Relaxed structures from a DFT study of atomic F adsorbed on Si(100)-(2×1), with one NH2 and one H on each dimer, and every NH2 on the same side of the row

They can include metastable forms and reference structures, such as a clean host or a free molecule. Learned potentials proposed many of the starting structures, and made any amorphous part.

A slab (FH28N4Si56, net moment 1 μB), relaxed in r2SCAN+rVV10 with the first 32 atoms held:
89
Lattice="10.8715 0 0 0 10.8715 0 0 0 28" pbc="T T F"
H 0.806 0.806 5.006
H 6.239 0.804 5
H 1.912 1.912 5.006
H 7.35 1.914 5
H 3.524 3.524 5.006
H 8.957 3.522 5
H 4.63 4.63 5.006
H 10.068 4.632 5
H 0.804 6.239 5
H 6.242 6.242 5.006
H 7.348 7.348 5.006
H 1.914 7.35 5
H 3.522 8.957 5
H 8.959 8.959 5.006
H 4.632 10.068 5
H 10.066 10.066 5.006
Si 0 0 5.928
Si 5.436 0 5.928
Si 2.718 2.718 5.928
Si 8.154 2.718 5.928
Si 0 5.436 5.928
Si 5.436 5.436 5.928
Si 2.718 8.154 5.928
Si 8.154 8.154 5.928
Si 4.077 1.359 7.287
Si 9.513 1.359 7.287
Si 1.359 4.077 7.287
Si 6.795 4.077 7.287
Si 4.077 6.795 7.287
Si 9.513 6.795 7.287
Si 1.359 9.513 7.287
Si 6.795 9.513 7.287
Si 8.148 0.018 8.642
Si 5.441 2.705 8.644
Si 10.846 2.744 8.647
Si 2.701 5.441 8.643
Si 8.177 5.413 8.644
Si 0.018 8.143 8.642
Si 5.414 8.177 8.643
Si 2.739 10.851 8.645
Si 1.36 1.365 9.924
Si 6.795 6.794 9.918
Si 6.802 1.37 10.04
Si 4.054 4.059 9.961
Si 1.348 6.781 10.045
Si 9.535 9.532 9.951
Si 9.514 4.082 10.088
Si 4.075 9.512 10.078
Si 5.435 5.433 11.241
Si 8.168 8.148 11.233
Si 0.036 0.031 11.287
Si 2.681 2.692 11.302
Si 5.473 0.005 11.435
Si 2.716 8.109 11.437
Si 8.132 2.718 11.46
Si 0.013 5.446 11.476
Si 9.542 1.291 12.728
Si 4.07 1.424 12.715
Si 6.728 4.161 12.732
Si 4.155 6.731 12.72
Si 9.438 6.863 12.731
Si 6.875 9.443 12.696
Si 1.294 9.515 12.709
Si 1.424 4.036 12.773
Si 2.706 0.008 13.941
Si 7.627 5.967 13.945
Si 5.944 7.685 13.948
Si 10.343 8.665 13.94
Si 4.947 3.228 13.953
Si 3.257 4.954 13.983
Si 8.614 10.386 13.97
Si 10.77 2.776 14.073
F 9.757 3.93 14.588
H 3.409 10.165 15.056
H 10.734 8.292 15.338
H 5.309 2.855 15.356
H 7.94 5.649 15.368
N 8.052 0.027 15.52
H 0.843 1.147 15.509
N 0.341 2.025 15.563
N 3.027 5.453 15.639
N 5.68 8.198 15.596
H 5.075 9.004 15.7
H 2.384 6.214 15.815
H 8.662 0.602 16.085
H 7.551 10.222 16.081
H 5.355 7.471 16.223
H 0.751 2.608 16.281
H 2.903 4.736 16.339

A slab (FH28N4Si56, net moment 1 μB), relaxed in r2SCAN+rVV10 with the first 32 atoms held:
89
Lattice="10.8715 0 0 0 10.8715 0 0 0 28" pbc="T T F"
H 0.806 0.806 5.006
H 6.239 0.804 5
H 1.912 1.912 5.006
H 7.35 1.914 5
H 3.524 3.524 5.006
H 8.957 3.522 5
H 4.63 4.63 5.006
H 10.068 4.632 5
H 0.804 6.239 5
H 6.242 6.242 5.006
H 7.348 7.348 5.006
H 1.914 7.35 5
H 3.522 8.957 5
H 8.959 8.959 5.006
H 4.632 10.068 5
H 10.066 10.066 5.006
Si 0 0 5.928
Si 5.436 0 5.928
Si 2.718 2.718 5.928
Si 8.154 2.718 5.928
Si 0 5.436 5.928
Si 5.436 5.436 5.928
Si 2.718 8.154 5.928
Si 8.154 8.154 5.928
Si 4.077 1.359 7.287
Si 9.513 1.359 7.287
Si 1.359 4.077 7.287
Si 6.795 4.077 7.287
Si 4.077 6.795 7.287
Si 9.513 6.795 7.287
Si 1.359 9.513 7.287
Si 6.795 9.513 7.287
Si 8.131 0.026 8.643
Si 5.459 2.702 8.64
Si 10.851 2.742 8.645
Si 8.161 5.421 8.644
Si 2.695 5.461 8.644
Si 0.028 8.133 8.639
Si 2.746 10.837 8.646
Si 5.413 8.171 8.651
Si 1.367 1.357 9.913
Si 4.091 4.093 9.918
Si 6.78 6.787 9.945
Si 9.52 9.515 9.909
Si 6.794 1.367 10.075
Si 9.5 4.08 10.067
Si 1.361 6.799 10.081
Si 4.071 9.491 10.098
Si 2.75 2.718 11.22
Si 8.168 8.154 11.225
Si 0.015 10.864 11.231
Si 5.422 5.429 11.29
Si 5.439 -0.001 11.464
Si 8.156 2.725 11.479
Si 10.856 5.45 11.461
Si 2.715 8.122 11.521
Si 1.386 3.958 12.623
Si 9.605 1.296 12.7
Si 4.005 1.421 12.716
Si 9.436 6.873 12.732
Si 6.902 9.47 12.689
Si 1.286 9.582 12.735
Si 6.733 4.141 12.758
Si 4.148 6.705 12.806
Si 2.204 0.519 13.928
Si 10.354 8.674 13.947
Si 0.495 2.24 13.958
Si 4.996 3.122 13.992
Si 7.644 5.962 13.957
Si 5.986 7.721 13.957
Si 8.672 10.407 13.959
Si 3.691 5.079 14.522
H 1.358 5.248 15.123
H 2.594 0.15 15.327
H 5.501 2.59 15.301
H 10.727 8.298 15.347
H 8.028 5.609 15.357
N 10.802 2.753 15.51
N 2.272 5.071 15.509
N 8.344 0.07 15.586
N 5.735 8.324 15.568
H 7.774 0.903 15.666
F 4.737 5.573 15.7
H 5.301 9.233 15.651
H 10.233 2.088 16.021
H 0.614 3.187 16.118
H 5.332 7.682 16.236
H 7.975 10.235 16.212
H 2.379 5.515 16.412

A slab (H28N4Si56), relaxed in r2SCAN+rVV10 with the first 32 atoms held:
88
Lattice="10.8715 0 0 0 10.8715 0 0 0 28" pbc="T T F"
H 0.806 0.806 5.006
H 6.239 0.804 5
H 1.912 1.912 5.006
H 7.35 1.914 5
H 3.524 3.524 5.006
H 8.957 3.522 5
H 4.63 4.63 5.006
H 10.068 4.632 5
H 0.804 6.239 5
H 6.242 6.242 5.006
H 7.348 7.348 5.006
H 1.914 7.35 5
H 3.522 8.957 5
H 8.959 8.959 5.006
H 4.632 10.068 5
H 10.066 10.066 5.006
Si 0 0 5.928
Si 5.436 0 5.928
Si 2.718 2.718 5.928
Si 8.154 2.718 5.928
Si 0 5.436 5.928
Si 5.436 5.436 5.928
Si 2.718 8.154 5.928
Si 8.154 8.154 5.928
Si 4.077 1.359 7.287
Si 9.513 1.359 7.287
Si 1.359 4.077 7.287
Si 6.795 4.077 7.287
Si 4.077 6.795 7.287
Si 9.513 6.795 7.287
Si 1.359 9.513 7.287
Si 6.795 9.513 7.287
Si 8.13 0.024 8.644
Si 5.455 2.697 8.644
Si 10.849 2.741 8.644
Si 8.178 5.414 8.643
Si 2.695 5.459 8.645
Si 0.024 8.129 8.642
Si 5.414 8.178 8.643
Si 2.74 10.852 8.644
Si 1.362 1.365 9.923
Si 4.073 4.076 9.925
Si 6.797 6.796 9.917
Si 9.514 9.51 9.916
Si 6.793 1.362 10.081
Si 9.516 4.08 10.082
Si 1.356 6.792 10.084
Si 4.077 9.515 10.079
Si 5.443 5.432 11.233
Si 8.162 8.148 11.237
Si 0.009 10.863 11.23
Si 2.713 2.724 11.253
Si 5.437 -0.001 11.481
Si 8.157 2.719 11.476
Si 0.009 5.424 11.49
Si 2.725 8.148 11.473
Si 9.588 1.278 12.707
Si 4.008 1.433 12.731
Si 6.728 4.15 12.728
Si 4.168 6.729 12.715
Si 9.447 6.863 12.726
Si 6.878 9.443 12.719
Si 1.29 9.574 12.721
Si 1.436 4.005 12.762
Si 2.211 0.5 13.935
Si 4.935 3.226 13.944
Si 7.644 5.95 13.94
Si 10.356 8.669 13.928
Si 0.486 2.189 13.967
Si 3.252 4.955 13.967
Si 5.948 7.674 13.965
Si 8.642 10.394 13.96
H 2.581 0.128 15.34
H 5.301 2.861 15.349
H 8.021 5.571 15.34
H 10.74 8.292 15.328
N 8.129 0.068 15.521
N 10.821 2.424 15.617
N 3.011 5.482 15.617
N 5.624 8.195 15.598
H 5.122 9.071 15.684
H 10.084 3.104 15.758
H 2.373 6.255 15.757
H 8.802 0.608 16.05
H 7.657 10.269 16.114
H 5.178 7.506 16.192
H 0.659 2.554 16.324
H 2.826 4.771 16.311
